Relaxed structures from a DFT study of AlMe2(OiPr) adsorbed on Si0.5Ge0.5(100)-(2×1), with one Cl on each dimer atom

They can include metastable forms and reference structures, such as a clean host or a free molecule. Learned potentials proposed many of the starting structures, and made any amorphous part.

A slab (AlC5Cl8Ge28H29OSi28), relaxed in r2SCAN+rVV10 with the first 32 atoms held:
100
Lattice="11.0667 0 0 0 11.0667 0 0 0 35" pbc="T T F"
H 3.596 0.844 5.008
H 9.13 0.837 5.006
H 4.705 1.918 5.013
H 10.255 1.961 5.027
H 0.814 3.579 5.035
H 6.37 3.603 5.013
H 1.926 4.693 5.019
H 7.489 4.716 5.039
H 9.122 6.337 5.039
H 3.593 6.367 5
H 4.722 7.495 5.027
H 10.248 7.492 5.04
H 0.82 9.111 5.042
H 6.348 9.117 5.04
H 1.931 10.231 5.012
H 7.464 10.232 5.009
Ge 2.767 0 5.954
Ge 8.3 0 5.954
Si 0 2.767 5.954
Ge 5.533 2.767 5.954
Ge 2.767 5.533 5.954
Si 8.3 5.533 5.954
Si 0 8.3 5.954
Si 5.533 8.3 5.954
Si 1.383 1.383 7.337
Ge 6.917 1.383 7.337
Si 4.15 4.15 7.337
Ge 9.683 4.15 7.337
Si 1.383 6.917 7.337
Si 6.917 6.917 7.337
Ge 4.15 9.683 7.337
Ge 9.683 9.683 7.337
Si 2.724 2.804 8.668
Si 0.047 5.513 8.697
Ge 5.536 5.533 8.717
Ge 2.753 8.281 8.734
Si 8.259 8.301 8.682
Si 5.545 11.048 8.71
Ge 0.001 0.044 8.757
Ge 8.332 2.743 8.778
Ge 4.112 1.381 9.988
Ge 9.661 6.897 9.987
Si 1.365 4.125 10.122
Si 6.937 4.161 10.059
Si 1.401 9.702 10.059
Si 9.715 1.402 10.216
Ge 4.161 6.922 10.208
Ge 6.904 9.665 10.155
Ge 5.536 2.774 11.366
Si 8.282 5.537 11.371
Ge 11.058 8.32 11.364
Si 2.767 11.055 11.379
Si 0.034 2.766 11.569
Ge 2.727 5.491 11.591
Si 5.534 8.308 11.627
Ge 8.336 11.063 11.611
Si 1.432 1.294 12.83
Si 6.965 6.842 12.835
Si 4.102 9.768 12.85
Ge 6.831 1.416 12.925
Ge 4.218 4.097 12.932
Ge 9.651 4.228 12.867
Ge 1.296 6.965 12.923
Si 9.777 9.632 12.887
Si 5.014 0.446 14.129
Ge 3.268 2.183 14.114
Ge 7.758 3.322 14.135
Si 6.037 5.095 14.12
Ge 8.812 7.778 14.06
Ge 2.25 8.879 14.102
Si 0.479 10.605 14.088
Si 10.547 6.039 14.151
Cl 11.043 0.043 16.005
Cl 5.547 5.647 16.03
Cl 5.494 11.004 16.048
Cl 2.713 2.691 16.14
Cl 10.985 5.574 16.093
Cl 2.761 8.396 16.148
Cl 8.18 8.388 16.061
Cl 8.272 2.831 16.172
H 5.589 8.419 17.658
H 7.974 5.288 17.944
H 10.975 8.338 18.202
C 5.786 8.431 18.743
H 9.505 5.218 18.81
C 8.514 5.68 18.81
Al 8.595 7.631 18.816
H 5.744 6.267 18.902
O 7.176 8.563 18.938
H 10.096 9.706 18.892
H 5.523 10.563 18.947
C 10.258 8.629 18.977
H 4.022 9.633 19.121
H 4.176 7.046 19.164
C 5.251 7.137 19.339
C 5.092 9.643 19.343
H 7.986 5.311 19.695
H 10.751 8.446 19.937
H 5.425 7.122 20.418
H 5.224 9.648 20.427

A slab (AlC5Cl8Ge28H29OSi28), relaxed in r2SCAN+rVV10 with the first 32 atoms held:
100
Lattice="11.0667 0 0 0 11.0667 0 0 0 35" pbc="T T F"
H 3.596 0.844 5.008
H 9.13 0.837 5.006
H 4.705 1.918 5.013
H 10.255 1.961 5.027
H 0.814 3.579 5.035
H 6.37 3.603 5.013
H 1.926 4.693 5.019
H 7.489 4.716 5.039
H 9.122 6.337 5.039
H 3.593 6.367 5
H 4.722 7.495 5.027
H 10.248 7.492 5.04
H 0.82 9.111 5.042
H 6.348 9.117 5.04
H 1.931 10.231 5.012
H 7.464 10.232 5.009
Ge 2.767 0 5.954
Ge 8.3 0 5.954
Si 0 2.767 5.954
Ge 5.533 2.767 5.954
Ge 2.767 5.533 5.954
Si 8.3 5.533 5.954
Si 0 8.3 5.954
Si 5.533 8.3 5.954
Si 1.383 1.383 7.337
Ge 6.917 1.383 7.337
Si 4.15 4.15 7.337
Ge 9.683 4.15 7.337
Si 1.383 6.917 7.337
Si 6.917 6.917 7.337
Ge 4.15 9.683 7.337
Ge 9.683 9.683 7.337
Si 2.725 2.804 8.667
Si 0.047 5.513 8.697
Ge 5.537 5.533 8.716
Ge 2.754 8.28 8.736
Si 8.258 8.302 8.681
Si 5.545 11.048 8.71
Ge 0.001 0.043 8.756
Ge 8.331 2.743 8.78
Ge 4.112 1.383 9.987
Ge 9.66 6.898 9.985
Si 1.367 4.124 10.12
Si 6.935 4.164 10.061
Si 1.401 9.702 10.058
Si 9.715 1.399 10.215
Ge 4.164 6.921 10.209
Ge 6.905 9.664 10.155
Ge 5.535 2.774 11.367
Si 8.279 5.544 11.372
Ge 11.055 8.32 11.363
Si 2.766 11.058 11.376
Si 0.036 2.763 11.564
Ge 2.73 5.489 11.589
Si 5.539 8.307 11.629
Ge 8.338 11.059 11.614
Si 1.432 1.294 12.831
Si 6.969 6.847 12.849
Si 4.104 9.769 12.841
Ge 6.831 1.414 12.923
Ge 4.218 4.097 12.936
Ge 9.651 4.226 12.851
Ge 1.298 6.963 12.914
Si 9.777 9.627 12.894
Si 5.015 0.442 14.127
Ge 3.27 2.18 14.115
Ge 7.761 3.325 14.122
Si 6.039 5.094 14.124
Si 10.554 6.025 14.138
Ge 8.825 7.772 14.081
Ge 2.255 8.875 14.091
Si 0.483 10.601 14.087
Cl 11.045 0.04 16.009
Cl 5.581 5.627 16.043
Cl 5.503 10.988 16.041
Cl 2.717 2.681 16.144
Cl 11.008 5.517 16.064
Cl 2.781 8.377 16.125
Cl 8.276 8.363 16.114
Cl 8.277 2.836 16.16
H 8.138 0.037 17.592
H 0.373 8.305 17.904
H 8.338 5.339 17.959
C 8.051 0.265 18.656
H 8.425 1.277 18.824
C 8.13 5.953 18.839
H 0.554 6.784 18.765
C 0.041 7.747 18.785
H 6.993 0.237 18.929
H 7.056 6.155 18.857
Al 9.163 7.598 18.858
O 8.304 9.026 19.239
H 9.884 10.362 19.178
C 8.824 10.32 19.483
H 8.359 5.332 19.711
H 0.416 8.298 19.655
C 8.74 10.622 20.97
H 9.129 0.551 21.192
H 7.699 10.572 21.297
H 9.314 9.892 21.543

A slab (AlC5Cl8Ge28H29OSi28), relaxed in r2SCAN+rVV10 with the first 32 atoms held:
100
Lattice="11.0667 0 0 0 11.0667 0 0 0 35" pbc="T T F"
H 3.596 0.844 5.008
H 9.13 0.837 5.006
H 4.705 1.918 5.013
H 10.255 1.961 5.027
H 0.814 3.579 5.035
H 6.37 3.603 5.013
H 1.926 4.693 5.019
H 7.489 4.716 5.039
H 9.122 6.337 5.039
H 3.593 6.367 5
H 4.722 7.495 5.027
H 10.248 7.492 5.04
H 0.82 9.111 5.042
H 6.348 9.117 5.04
H 1.931 10.231 5.012
H 7.464 10.232 5.009
Ge 2.767 0 5.954
Ge 8.3 0 5.954
Si 0 2.767 5.954
Ge 5.533 2.767 5.954
Ge 2.767 5.533 5.954
Si 8.3 5.533 5.954
Si 0 8.3 5.954
Si 5.533 8.3 5.954
Si 1.383 1.383 7.337
Ge 6.917 1.383 7.337
Si 4.15 4.15 7.337
Ge 9.683 4.15 7.337
Si 1.383 6.917 7.337
Si 6.917 6.917 7.337
Ge 4.15 9.683 7.337
Ge 9.683 9.683 7.337
Si 2.725 2.804 8.668
Si 0.047 5.513 8.696
Ge 5.536 5.532 8.719
Ge 2.752 8.281 8.735
Si 8.258 8.302 8.681
Si 5.546 11.048 8.709
Ge 0.002 0.044 8.759
Ge 8.332 2.743 8.778
Ge 4.114 1.381 9.988
Ge 9.66 6.897 9.982
Si 1.366 4.125 10.119
Si 6.936 4.159 10.061
Si 1.402 9.702 10.062
Si 9.715 1.403 10.217
Ge 4.161 6.923 10.21
Ge 6.904 9.667 10.155
Ge 5.537 2.769 11.37
Si 8.283 5.537 11.368
Ge 11.054 8.318 11.362
Si 2.772 11.055 11.38
Ge 8.334 -0.001 11.613
Si 0.036 2.768 11.568
Ge 2.726 5.49 11.59
Si 5.536 8.312 11.627
Si 1.439 1.3 12.827
Si 6.97 6.847 12.832
Ge 6.832 1.416 12.936
Ge 4.219 4.097 12.929
Ge 9.654 4.233 12.863
Ge 1.293 6.963 12.92
Si 9.777 9.635 12.884
Si 4.109 9.771 12.857
Si 5.019 0.444 14.148
Ge 3.274 2.183 14.119
Ge 7.761 3.333 14.131
Si 6.038 5.098 14.112
Ge 8.812 7.787 14.066
Ge 2.25 8.876 14.093
Si 0.487 10.605 14.072
Si 10.547 6.041 14.155
Cl 11.044 0.042 15.991
Cl 5.548 5.63 16.025
Cl 2.707 2.696 16.141
Cl 10.998 5.558 16.087
Cl 8.112 8.35 16.058
Cl 2.734 8.393 16.145
Cl 5.498 10.999 16.069
Cl 8.268 2.877 16.18
H 8.55 0.504 17.706
H 5.094 7.977 17.875
H 0.048 8.282 18.052
H 7.184 6.763 18.46
C 8.952 0.176 18.669
H 9.953 0.603 18.767
H 10.091 7.04 18.775
Al 8.883 9.304 18.796
H 4.751 6.583 18.922
C 5.239 7.56 18.874
C 10.402 8.085 18.859
O 7.295 8.738 19.04
C 6.722 7.454 19.183
H 8.315 0.626 19.436
H 4.758 8.226 19.594
H 10.958 8.183 19.797
C 6.973 6.922 20.586
H 6.531 5.931 20.714
H 8.044 6.846 20.783
H 6.531 7.597 21.322

A slab (AlC5Cl8Ge28H29OSi28), relaxed in r2SCAN+rVV10 with the first 32 atoms held:
100
Lattice="11.0667 0 0 0 11.0667 0 0 0 35" pbc="T T F"
H 3.596 0.844 5.008
H 9.13 0.837 5.006
H 4.705 1.918 5.013
H 10.255 1.961 5.027
H 0.814 3.579 5.035
H 6.37 3.603 5.013
H 1.926 4.693 5.019
H 7.489 4.716 5.039
H 9.122 6.337 5.039
H 3.593 6.367 5
H 4.722 7.495 5.027
H 10.248 7.492 5.04
H 0.82 9.111 5.042
H 6.348 9.117 5.04
H 1.931 10.231 5.012
H 7.464 10.232 5.009
Ge 2.767 0 5.954
Ge 8.3 0 5.954
Si 0 2.767 5.954
Ge 5.533 2.767 5.954
Ge 2.767 5.533 5.954
Si 8.3 5.533 5.954
Si 0 8.3 5.954
Si 5.533 8.3 5.954
Si 1.383 1.383 7.337
Ge 6.917 1.383 7.337
Si 4.15 4.15 7.337
Ge 9.683 4.15 7.337
Si 1.383 6.917 7.337
Si 6.917 6.917 7.337
Ge 4.15 9.683 7.337
Ge 9.683 9.683 7.337
Si 2.725 2.804 8.667
Si 0.048 5.513 8.698
Ge 5.537 5.533 8.716
Ge 2.753 8.28 8.735
Si 8.259 8.3 8.681
Si 5.545 11.049 8.712
Ge 0.002 0.044 8.756
Ge 8.331 2.743 8.779
Ge 4.112 1.386 9.99
Ge 9.66 6.897 9.985
Si 1.369 4.125 10.122
Si 6.936 4.164 10.06
Si 1.402 9.703 10.057
Si 9.716 1.401 10.214
Ge 4.163 6.921 10.208
Ge 6.904 9.662 10.155
Ge 5.533 2.782 11.37
Si 8.282 5.538 11.372
Ge 11.056 8.322 11.36
Si 2.768 11.056 11.378
Si 0.036 2.764 11.565
Ge 2.733 5.489 11.593
Si 5.537 8.305 11.629
Ge 8.337 11.061 11.607
Si 1.431 1.294 12.83
Si 6.965 6.837 12.843
Si 4.104 9.767 12.846
Ge 6.831 1.415 12.915
Ge 9.655 4.225 12.86
Ge 1.297 6.965 12.912
Si 9.777 9.632 12.887
Ge 4.223 4.105 12.95
Si 5.015 0.449 14.12
Ge 3.268 2.183 14.113
Ge 7.766 3.313 14.126
Si 6.051 5.092 14.146
Si 10.553 6.035 14.142
Ge 8.818 7.774 14.059
Ge 2.249 8.876 14.091
Si 0.481 10.602 14.086
Cl 11.053 0.033 16.009
Cl 5.5 11.015 16.042
Cl 2.717 2.68 16.144
Cl 5.647 5.641 16.073
Cl 10.995 5.563 16.079
Cl 2.76 8.378 16.133
Cl 8.242 8.357 16.081
Cl 8.298 2.784 16.151
H 5.419 8.488 17.557
H 8.607 4.888 18.069
C 5.606 8.37 18.636
H 10.518 8.592 18.736
H 6.848 10.147 18.707
H 4.099 6.841 18.847
O 6.646 7.437 18.796
H 9.189 9.749 18.815
Al 8.334 7.292 18.894
C 8.922 5.44 18.958
H 10.004 5.326 19.056
H 3.5 8.487 19.134
H 5.147 10.436 19.104
C 9.546 8.793 19.201
C 5.974 9.73 19.212
C 4.347 7.812 19.279
H 8.458 4.935 19.811
H 9.735 8.929 20.271
H 6.207 9.635 20.276
H 4.504 7.678 20.352

A slab (AlC5Cl8Ge28H29OSi28), relaxed in r2SCAN+rVV10 with the first 32 atoms held:
100
Lattice="11.0667 0 0 0 11.0667 0 0 0 35" pbc="T T F"
H 3.596 0.844 5.008
H 9.13 0.837 5.006
H 4.705 1.918 5.013
H 10.255 1.961 5.027
H 0.814 3.579 5.035
H 6.37 3.603 5.013
H 1.926 4.693 5.019
H 7.489 4.716 5.039
H 9.122 6.337 5.039
H 3.593 6.367 5
H 4.722 7.495 5.027
H 10.248 7.492 5.04
H 0.82 9.111 5.042
H 6.348 9.117 5.04
H 1.931 10.231 5.012
H 7.464 10.232 5.009
Ge 2.767 0 5.954
Ge 8.3 0 5.954
Si 0 2.767 5.954
Ge 5.533 2.767 5.954
Ge 2.767 5.533 5.954
Si 8.3 5.533 5.954
Si 0 8.3 5.954
Si 5.533 8.3 5.954
Si 1.383 1.383 7.337
Ge 6.917 1.383 7.337
Si 4.15 4.15 7.337
Ge 9.683 4.15 7.337
Si 1.383 6.917 7.337
Si 6.917 6.917 7.337
Ge 4.15 9.683 7.337
Ge 9.683 9.683 7.337
Si 2.725 2.805 8.667
Si 0.047 5.513 8.695
Ge 5.536 5.532 8.716
Ge 2.754 8.28 8.737
Si 8.259 8.301 8.682
Si 5.546 11.048 8.709
Ge 0.002 0.044 8.756
Ge 8.331 2.742 8.781
Ge 4.115 1.384 9.986
Ge 9.662 6.896 9.985
Si 1.366 4.127 10.119
Si 6.938 4.166 10.061
Si 1.398 9.701 10.058
Si 9.715 1.399 10.217
Ge 4.166 6.922 10.211
Ge 6.904 9.665 10.155
Ge 5.536 2.778 11.368
Si 8.28 5.543 11.372
Ge 11.051 8.322 11.363
Si 2.769 11.057 11.371
Si 0.034 2.769 11.564
Ge 2.727 5.492 11.59
Si 5.545 8.302 11.631
Ge 8.343 11.052 11.614
Si 1.433 1.297 12.821
Si 4.103 9.764 12.839
Ge 6.838 1.415 12.919
Ge 4.216 4.101 12.938
Ge 9.657 4.236 12.859
Si 6.998 6.861 12.853
Ge 1.29 6.964 12.915
Si 9.756 9.598 12.9
Si 5.016 0.446 14.112
Ge 3.269 2.179 14.114
Ge 7.76 3.331 14.122
Si 6.044 5.106 14.107
Si 10.522 6.066 14.134
Ge 2.245 8.88 14.086
Si 0.47 10.6 14.053
Ge 8.79 7.799 14.167
Cl 11.02 0.054 15.975
Cl 5.591 5.664 16.033
C 8.34 8.208 16.034
Cl 5.51 10.986 16.036
Cl 10.987 5.557 16.074
Cl 2.752 8.413 16.137
H 7.487 8.888 16.065
Cl 2.723 2.665 16.15
Cl 8.259 2.862 16.183
H 8.089 7.258 16.511
H 9.207 8.663 16.513
H 8.378 0.107 17.59
Cl 5.572 8.315 18.602
C 8.426 0.016 18.686
H 8.113 5.783 18.719
H 10.574 0.209 18.8
H 6.274 0.126 18.932
H 9.702 1.752 18.856
H 7.099 1.689 19.006
Al 7.655 8.271 18.957
O 8.522 9.704 19.006
C 9.683 0.709 19.18
H 9.596 6.647 19.16
C 7.173 0.635 19.282
C 8.52 6.589 19.335
H 9.718 0.683 20.271
H 7.207 0.565 20.372
H 8.373 6.294 20.378

The free adsorbate (AlC5H13O), relaxed in r2SCAN+rVV10:
20
AlC5H13O
Al 1.423 -0.205 -0.151
C 3.079 0.653 0.385
H 3.721 0.855 -0.478
H 3.666 0.017 1.055
H 2.904 1.602 0.894
C 1.306 -1.984 -0.937
H 2.138 -2.195 -1.615
H 0.377 -2.146 -1.488
H 1.347 -2.752 -0.157
C -2.126 1.689 -0.295
C -1.365 0.384 -0.135
C -1.917 -0.459 1.003
O -0.002 0.684 0.106
H -3.18 1.503 -0.51
H -1.703 2.279 -1.108
H -2.054 2.273 0.625
H -1.456 -0.191 -1.07
H -1.369 -1.4 1.085
H -1.817 0.083 1.946
H -2.972 -0.692 0.845
